Relaxed structures from a DFT study of interstitial He at the 1/2⟨110⟩ 60° dislocation in Rh (Fm-3m)

They can include metastable forms and reference structures, such as a clean host or a free molecule. Learned potentials proposed many of the starting structures, and made any amorphous part.

The defect in the perfect supercell (HeRh243), relaxed in PBEsol with the first 27 atoms held:
244
Lattice="20.8401 0 1.3369 11.5778 19.6482 1.3369 0 0 8.0214" pbc="T T T"
Rh 8.49 8.733 1.337
Rh 14.665 10.916 1.337
Rh 4.631 6.549 2.674
Rh 23.156 6.549 2.674
Rh 20.068 8.733 2.674
Rh 16.981 10.916 2.674
Rh 8.49 8.733 4.011
Rh 22.384 8.733 4.011
Rh 14.665 10.916 4.011
Rh 19.296 10.916 4.011
Rh 16.209 13.099 4.011
Rh 4.631 6.549 5.348
Rh 23.156 6.549 5.348
Rh 20.068 8.733 5.348
Rh 16.981 10.916 5.348
Rh 8.49 8.733 6.685
Rh 22.384 8.733 6.685
Rh 14.665 10.916 6.685
Rh 19.296 10.916 6.685
Rh 16.209 13.099 6.685
Rh 4.631 6.549 8.021
Rh 23.156 6.549 8.021
Rh 20.068 8.733 8.021
Rh 16.981 10.916 8.021
Rh 22.384 8.733 9.358
Rh 19.296 10.916 9.358
Rh 16.209 13.099 9.358
Rh 2.32 0 1.335
Rh 6.943 0 1.338
Rh 11.558 -0.001 1.335
Rh 16.355 0.101 1.259
Rh 3.861 2.185 1.337
Rh 8.486 2.186 1.34
Rh 13.116 2.204 1.336
Rh 17.78 2.218 1.334
Rh 5.403 4.367 1.338
Rh 10.031 4.37 1.34
Rh 14.663 4.379 1.337
Rh 6.946 6.55 1.338
Rh 11.575 6.555 1.339
Rh 16.209 6.556 1.336
Rh 13.12 8.736 1.337
Rh 10.034 10.916 1.336
Rh 11.579 13.099 1.335
Rh 13.122 15.281 1.335
Rh 26.198 17.293 2.595
Rh 0.013 0.003 2.673
Rh 4.633 0.001 2.672
Rh 9.251 0.001 2.677
Rh 18.552 0.006 2.677
Rh 1.549 2.184 2.673
Rh 6.175 2.185 2.675
Rh 10.798 2.189 2.678
Rh 15.439 2.207 2.676
Rh 20.081 2.192 2.673
Rh 3.089 4.367 2.674
Rh 7.718 4.368 2.675
Rh 12.344 4.379 2.678
Rh 16.985 4.378 2.673
Rh 21.615 4.37 2.673
Rh 9.26 6.552 2.676
Rh 13.892 6.557 2.674
Rh 18.526 6.554 2.673
Rh 6.175 8.73 2.674
Rh 10.805 8.736 2.674
Rh 15.437 8.735 2.674
Rh 24.699 8.731 2.673
Rh 7.719 10.912 2.672
Rh 12.35 10.918 2.673
Rh 21.607 10.91 2.673
Rh 26.243 10.909 2.672
Rh 9.264 13.095 2.671
Rh 13.894 13.099 2.673
Rh 18.523 13.098 2.673
Rh 23.149 13.088 2.671
Rh 27.789 13.085 2.67
Rh 24.676 15.245 2.67
Rh 10.809 15.28 2.67
Rh 15.437 15.281 2.672
Rh 20.063 15.28 2.673
Rh 29.332 15.277 2.668
Rh 12.355 17.464 2.671
Rh 16.979 17.465 2.673
Rh 21.601 17.463 2.673
Rh 30.88 17.466 2.668
Rh 13.754 0.101 2.765
He 26.688 18.787 3.446
Rh 2.326 0 4.007
Rh 6.943 0.001 4.013
Rh 11.541 0.004 4.037
Rh 16.232 0.022 4.043
Rh 3.862 2.184 4.011
Rh 8.487 2.186 4.014
Rh 13.106 2.218 4.037
Rh 17.758 2.192 4.007
Rh 5.403 4.367 4.011
Rh 10.031 4.371 4.014
Rh 14.663 4.379 4.014
Rh 19.299 4.371 4.01
Rh 6.947 6.549 4.011
Rh 11.575 6.555 4.013
Rh 16.208 6.553 4.01
Rh 20.841 6.552 4.01
Rh 13.12 8.737 4.01
Rh 17.752 8.734 4.011
Rh 10.035 10.915 4.009
Rh 23.925 10.911 4.01
Rh 11.579 13.1 4.008
Rh 20.837 13.096 4.01
Rh 25.468 13.084 4.01
Rh 13.123 15.282 4.008
Rh 17.75 15.281 4.01
Rh 22.375 15.275 4.009
Rh 27.018 15.254 4.014
Rh 28.598 17.439 4.016
Rh 14.668 17.465 4.008
Rh 19.291 17.465 4.011
Rh 23.907 17.456 4.013
Rh 0.011 0.003 5.34
Rh 4.631 0 5.347
Rh 18.539 0.001 5.34
Rh 1.549 2.184 5.345
Rh 6.174 2.184 5.349
Rh 15.436 2.193 5.346
Rh 20.074 2.188 5.345
Rh 3.089 4.367 5.347
Rh 7.718 4.367 5.349
Rh 16.982 4.373 5.347
Rh 21.614 4.368 5.346
Rh 9.261 6.552 5.35
Rh 13.891 6.558 5.348
Rh 18.525 6.553 5.347
Rh 6.175 8.729 5.347
Rh 10.805 8.736 5.347
Rh 15.436 8.736 5.347
Rh 24.699 8.731 5.348
Rh 7.721 10.906 5.345
Rh 12.35 10.918 5.347
Rh 21.61 10.914 5.347
Rh 26.243 10.911 5.346
Rh 9.264 13.096 5.344
Rh 13.893 13.099 5.346
Rh 18.523 13.099 5.347
Rh 23.152 13.095 5.347
Rh 27.789 13.086 5.346
Rh 10.808 15.281 5.346
Rh 15.436 15.282 5.346
Rh 20.065 15.282 5.346
Rh 24.694 15.275 5.343
Rh 29.333 15.274 5.346
Rh 12.354 17.465 5.344
Rh 16.979 17.465 5.346
Rh 30.884 17.466 5.345
Rh 9.251 0.003 5.355
Rh 13.886 0.007 5.373
Rh 10.796 2.191 5.359
Rh 12.344 4.379 5.356
Rh 26.232 17.436 5.38
Rh 21.6 17.464 5.351
Rh 2.32 0.001 6.682
Rh 6.937 0 6.688
Rh 11.566 0.002 6.696
Rh 16.211 0 6.672
Rh 3.861 2.184 6.684
Rh 8.484 2.185 6.688
Rh 13.116 2.195 6.697
Rh 17.758 2.192 6.679
Rh 5.403 4.367 6.685
Rh 10.031 4.372 6.689
Rh 14.665 4.377 6.685
Rh 19.299 4.371 6.682
Rh 6.947 6.549 6.685
Rh 11.574 6.561 6.688
Rh 16.208 6.554 6.683
Rh 20.841 6.551 6.684
Rh 13.12 8.738 6.684
Rh 17.752 8.735 6.684
Rh 10.035 10.915 6.682
Rh 23.927 10.913 6.683
Rh 11.578 13.099 6.682
Rh 20.838 13.098 6.683
Rh 25.469 13.092 6.682
Rh 13.122 15.282 6.682
Rh 17.75 15.282 6.683
Rh 22.379 15.279 6.683
Rh 27.018 15.268 6.677
Rh 14.668 17.465 6.683
Rh 19.289 17.465 6.685
Rh 23.919 17.464 6.682
Rh 28.562 17.463 6.675
Rh 0.014 0.003 8.017
Rh 4.63 0.001 8.022
Rh 9.252 0.003 8.024
Rh 13.884 0.006 8.023
Rh 18.563 0.004 8
Rh 1.55 2.186 8.02
Rh 6.173 2.184 8.023
Rh 10.798 2.189 8.027
Rh 15.433 2.207 8.017
Rh 20.082 2.191 8.016
Rh 3.089 4.368 8.021
Rh 7.717 4.368 8.023
Rh 12.345 4.377 8.025
Rh 16.984 4.379 8.018
Rh 21.616 4.37 8.021
Rh 9.26 6.552 8.024
Rh 13.891 6.557 8.021
Rh 18.526 6.554 8.021
Rh 6.175 8.73 8.021
Rh 10.804 8.737 8.023
Rh 15.436 8.735 8.021
Rh 24.699 8.731 8.021
Rh 7.72 10.911 8.02
Rh 12.35 10.918 8.021
Rh 21.611 10.915 8.021
Rh 26.244 10.91 8.019
Rh 9.265 13.095 8.018
Rh 13.893 13.099 8.02
Rh 18.523 13.099 8.021
Rh 23.152 13.095 8.019
Rh 27.788 13.088 8.014
Rh 10.809 15.28 8.018
Rh 15.436 15.281 8.02
Rh 20.064 15.281 8.02
Rh 24.693 15.274 8.015
Rh 29.335 15.275 8.015
Rh 12.354 17.464 8.018
Rh 16.979 17.465 8.021
Rh 21.604 17.462 8.021
Rh 26.245 17.464 8.008
Rh 30.883 17.464 8.015
Rh 27.023 15.244 9.338
Rh 28.572 17.456 9.344
Rh 19.305 4.377 9.356
Rh 20.844 6.556 9.358
Rh 17.752 8.735 9.358
Rh 23.925 10.911 9.357
Rh 20.836 13.096 9.357
Rh 25.468 13.084 9.353
Rh 17.75 15.282 9.357
Rh 22.374 15.275 9.355
Rh 14.665 17.465 9.356
Rh 19.29 17.465 9.358
Rh 23.907 17.462 9.354

The defect in the perfect supercell (HeRh243), relaxed in PBEsol with the first 27 atoms held:
244
Lattice="20.8401 0 1.3369 11.5778 19.6482 1.3369 0 0 8.0214" pbc="T T T"
Rh 5.403 4.366 1.337
Rh 6.947 6.549 1.337
Rh 13.122 8.733 1.337
Rh 4.631 6.549 2.674
Rh 23.156 6.549 2.674
Rh 20.068 8.733 2.674
Rh 16.981 10.916 2.674
Rh 5.403 4.366 4.011
Rh 6.947 6.549 4.011
Rh 13.122 8.733 4.011
Rh 22.384 8.733 4.011
Rh 19.296 10.916 4.011
Rh 4.631 6.549 5.348
Rh 23.156 6.549 5.348
Rh 20.068 8.733 5.348
Rh 16.981 10.916 5.348
Rh 5.403 4.366 6.685
Rh 6.947 6.549 6.685
Rh 13.122 8.733 6.685
Rh 22.384 8.733 6.685
Rh 19.296 10.916 6.685
Rh 4.631 6.549 8.021
Rh 23.156 6.549 8.021
Rh 20.068 8.733 8.021
Rh 16.981 10.916 8.021
Rh 22.384 8.733 9.358
Rh 19.296 10.916 9.358
Rh 2.321 0 1.335
Rh 6.946 0 1.337
Rh 11.571 0 1.341
Rh 3.861 2.184 1.337
Rh 8.489 2.184 1.337
Rh 13.12 2.189 1.341
Rh 17.775 2.221 1.339
Rh 10.033 4.367 1.338
Rh 14.662 4.381 1.339
Rh 11.577 6.55 1.337
Rh 16.209 6.557 1.337
Rh 8.492 8.729 1.336
Rh 10.036 10.91 1.334
Rh 14.666 10.916 1.335
Rh 11.58 13.095 1.332
Rh 13.125 15.28 1.332
Rh 16.253 0.172 1.413
Rh 0.007 0.003 2.672
Rh 4.632 0.001 2.672
Rh 9.257 0.001 2.675
Rh 13.879 0.009 2.686
Rh 18.544 0.004 2.676
Rh 1.547 2.184 2.674
Rh 6.176 2.184 2.674
Rh 10.802 2.185 2.675
Rh 15.428 2.222 2.692
Rh 20.078 2.191 2.676
Rh 3.089 4.366 2.674
Rh 7.718 4.367 2.675
Rh 12.347 4.371 2.675
Rh 16.984 4.382 2.678
Rh 21.615 4.369 2.674
Rh 9.262 6.548 2.674
Rh 13.892 6.554 2.674
Rh 18.527 6.555 2.674
Rh 6.175 8.73 2.674
Rh 10.807 8.729 2.672
Rh 15.437 8.735 2.674
Rh 24.7 8.731 2.674
Rh 7.72 10.908 2.672
Rh 12.351 10.914 2.671
Rh 21.608 10.91 2.674
Rh 26.243 10.91 2.673
Rh 9.267 13.089 2.669
Rh 13.895 13.098 2.671
Rh 18.522 13.098 2.673
Rh 23.147 13.088 2.675
Rh 27.788 13.087 2.672
Rh 24.671 15.248 2.674
Rh 10.813 15.276 2.667
Rh 15.439 15.281 2.67
Rh 20.061 15.279 2.673
Rh 29.335 15.262 2.673
Rh 26.098 17.364 2.749
Rh 12.359 17.463 2.669
Rh 16.981 17.465 2.672
Rh 21.597 17.463 2.676
Rh 30.893 17.467 2.674
Rh 2.322 0 4.009
Rh 6.944 0.001 4.011
Rh 11.568 0.001 4.014
Rh 16.206 0.002 4.021
Rh 3.861 2.183 4.011
Rh 8.489 2.183 4.012
Rh 13.116 2.191 4.014
Rh 17.758 2.192 4.015
Rh 10.033 4.367 4.012
Rh 14.663 4.378 4.016
Rh 19.299 4.371 4.012
Rh 11.577 6.551 4.012
Rh 16.208 6.556 4.012
Rh 20.841 6.551 4.011
Rh 8.492 8.728 4.01
Rh 17.753 8.734 4.011
Rh 10.038 10.905 4.006
Rh 14.665 10.916 4.009
Rh 23.925 10.912 4.01
Rh 11.58 13.093 4.005
Rh 16.208 13.098 4.009
Rh 20.836 13.095 4.01
Rh 25.467 13.086 4.012
Rh 13.127 15.281 4.005
Rh 17.75 15.281 4.01
Rh 22.37 15.274 4.014
Rh 27.018 15.259 4.013
Rh 14.674 17.465 4.006
Rh 19.291 17.465 4.011
Rh 23.889 17.462 4.029
Rh 28.567 17.46 4.007
Rh 0.011 0.002 5.343
Rh 4.633 0 5.347
Rh 9.257 0 5.349
Rh 18.532 0.002 5.347
Rh 1.546 2.184 5.348
Rh 6.176 2.183 5.348
Rh 10.804 2.184 5.348
Rh 20.073 2.187 5.347
Rh 3.089 4.366 5.347
Rh 7.718 4.366 5.348
Rh 12.348 4.37 5.349
Rh 16.982 4.374 5.349
Rh 21.614 4.368 5.348
Rh 9.262 6.547 5.348
Rh 13.89 6.56 5.349
Rh 18.525 6.552 5.348
Rh 6.175 8.729 5.348
Rh 10.807 8.73 5.347
Rh 15.437 8.737 5.348
Rh 24.7 8.731 5.348
Rh 7.721 10.907 5.346
Rh 12.351 10.914 5.345
Rh 21.611 10.915 5.347
Rh 26.243 10.911 5.347
Rh 9.267 13.086 5.338
Rh 13.894 13.098 5.345
Rh 18.523 13.098 5.347
Rh 23.153 13.095 5.348
Rh 27.786 13.089 5.346
Rh 10.815 15.274 5.334
Rh 15.437 15.281 5.345
Rh 20.062 15.281 5.349
Rh 29.335 15.27 5.333
Rh 12.36 17.463 5.339
Rh 16.98 17.465 5.346
Rh 30.885 17.464 5.334
Rh 13.889 0.003 5.354
Rh 15.434 2.198 5.353
Rh 24.694 15.274 5.351
Rh 21.6 17.463 5.353
Rh 26.24 17.465 5.357
Rh 16.219 0.03 6.649
Rh 2.32 0.001 6.683
Rh 6.944 0.001 6.685
Rh 11.567 0 6.684
Rh 3.861 2.184 6.684
Rh 8.489 2.184 6.685
Rh 13.119 2.192 6.684
Rh 17.758 2.191 6.687
Rh 10.033 4.366 6.686
Rh 14.663 4.38 6.684
Rh 19.299 4.371 6.684
Rh 11.577 6.55 6.685
Rh 16.208 6.555 6.684
Rh 20.842 6.552 6.684
Rh 8.492 8.728 6.684
Rh 17.753 8.735 6.684
Rh 10.036 10.911 6.68
Rh 14.665 10.917 6.683
Rh 23.927 10.913 6.684
Rh 11.58 13.095 6.68
Rh 16.208 13.098 6.683
Rh 20.838 13.097 6.684
Rh 25.469 13.093 6.684
Rh 13.124 15.28 6.68
Rh 17.749 15.281 6.683
Rh 22.378 15.278 6.685
Rh 27.015 15.272 6.684
Rh 14.668 17.464 6.681
Rh 19.285 17.465 6.686
Rh 23.913 17.464 6.69
Rh 28.565 17.458 6.657
Rh 0.01 0.003 8.02
Rh 4.632 0 8.021
Rh 9.256 0.001 8.023
Rh 13.852 0.028 8.013
Rh 18.543 0.009 8.017
Rh 1.548 2.185 8.021
Rh 6.174 2.184 8.022
Rh 10.802 2.185 8.023
Rh 15.433 2.211 8.016
Rh 20.077 2.191 8.021
Rh 3.089 4.367 8.021
Rh 7.718 4.366 8.022
Rh 12.347 4.37 8.023
Rh 16.984 4.381 8.021
Rh 21.615 4.37 8.021
Rh 9.262 6.548 8.021
Rh 13.892 6.554 8.022
Rh 18.526 6.554 8.021
Rh 6.175 8.73 8.021
Rh 10.807 8.73 8.021
Rh 15.437 8.736 8.021
Rh 24.7 8.731 8.021
Rh 7.72 10.909 8.02
Rh 12.351 10.914 8.019
Rh 21.61 10.914 8.021
Rh 26.243 10.913 8.021
Rh 9.267 13.086 8.016
Rh 13.894 13.097 8.019
Rh 18.523 13.098 8.02
Rh 23.152 13.094 8.02
Rh 27.789 13.087 8.017
Rh 29.345 15.248 7.993
Rh 10.813 15.276 8.015
Rh 15.437 15.28 8.019
Rh 20.063 15.281 8.021
Rh 24.694 15.274 8.023
Rh 26.218 17.444 7.986
Rh 12.361 17.464 8.016
Rh 16.978 17.464 8.021
Rh 21.599 17.462 8.02
Rh 30.91 17.462 7.994
Rh 28.697 17.365 9.266
Rh 19.303 4.378 9.36
Rh 20.845 6.556 9.358
Rh 17.753 8.735 9.358
Rh 23.925 10.912 9.358
Rh 16.209 13.098 9.356
Rh 20.836 13.096 9.357
Rh 25.467 13.088 9.357
Rh 17.75 15.281 9.356
Rh 22.371 15.274 9.357
Rh 27.012 15.259 9.354
Rh 14.668 17.465 9.355
Rh 19.291 17.465 9.358
Rh 23.9 17.459 9.353
He 27.336 18.332 9.914
